Relaxed crystal structures

InHS2 (Pmn21), relaxed in r2SCAN:
{"group": "Pmn2_1", "cell": {"a": 3.879, "b": 5.805, "c": 6.553}, "sites": [["In", "2a", 0, 0.2181, 0], ["H", "2a", 0, 0.3328, 0.4658], ["S", "2a", 0, 0.0081, 0.648], ["S", "2a", 0, 0.5164, 0.3325]]}

NaI (P63/mmc), relaxed in r2SCAN:
{"group": "P6_3/mmc", "cell": {"a": 5.418, "c": 6.463}, "sites": [["Na", "2c", "1/3", "2/3", 0.25], ["I", "2d", "1/3", "2/3", 0.75]]}

NaLiI2 (Pmn21), relaxed in r2SCAN:
{"group": "Pmn2_1", "cell": {"a": 4.927, "b": 8.907, "c": 6.705}, "sites": [["Li", "2a", 0, 0.0783, 0], ["Na", "2a", 0, 0.404, 0.4407], ["I", "2a", 0, 0.0584, 0.4142], ["I", "2a", 0, 0.3882, 0.9309]]}

NaLiBr2 (Pmn21), relaxed in r2SCAN:
{"group": "Pmn2_1", "cell": {"a": 4.544, "b": 8.229, "c": 6.019}, "sites": [["Li", "2a", 0, 0.0782, 0], ["Na", "2a", 0, 0.4023, 0.4514], ["Br", "2a", 0, 0.0568, 0.4264], ["Br", "2a", 0, 0.3874, 0.9468]]}

NaAgI2 (Pmn21), relaxed in r2SCAN:
{"group": "Pmn2_1", "cell": {"a": 4.819, "b": 8.597, "c": 7.634}, "sites": [["Ag", "2a", 0, 0.0815, 0], ["Na", "2a", 0, 0.4009, 0.4965], ["I", "2a", 0, 0.0601, 0.3748], ["I", "2a", 0, 0.4009, 0.898]]}

NaAgBr2 (Pmmn), relaxed in r2SCAN:
{"group": "Pmmn", "origin": 2, "cell": {"a": 4.903, "b": 5.93, "c": 8.337}, "sites": [["Na", "2a", 0.25, 0.25, 0.0916], ["Ag", "2b", 0.25, 0.75, 0.418], ["Br", "2a", 0.25, 0.25, 0.436], ["Br", "2b", 0.25, 0.75, 0.0888]]}

LiAgCl2 (Pmn21), relaxed in r2SCAN:
{"group": "Pmn2_1", "cell": {"a": 3.996, "b": 7.25, "c": 6.414}, "sites": [["Li", "2a", 0, 0.0809, 0], ["Ag", "2a", 0, 0.3914, 0.4926], ["Cl", "2a", 0, 0.0567, 0.3691], ["Cl", "2a", 0, 0.3935, 0.903]]}

LiAgBr2 (Pmn21), relaxed in r2SCAN:
{"group": "Pmn2_1", "cell": {"a": 4.28, "b": 7.482, "c": 6.884}, "sites": [["Li", "2a", 0, 0.0805, 0], ["Ag", "2a", 0, 0.3977, 0.4978], ["Br", "2a", 0, 0.0599, 0.3682], ["Br", "2a", 0, 0.4031, 0.8932]]}
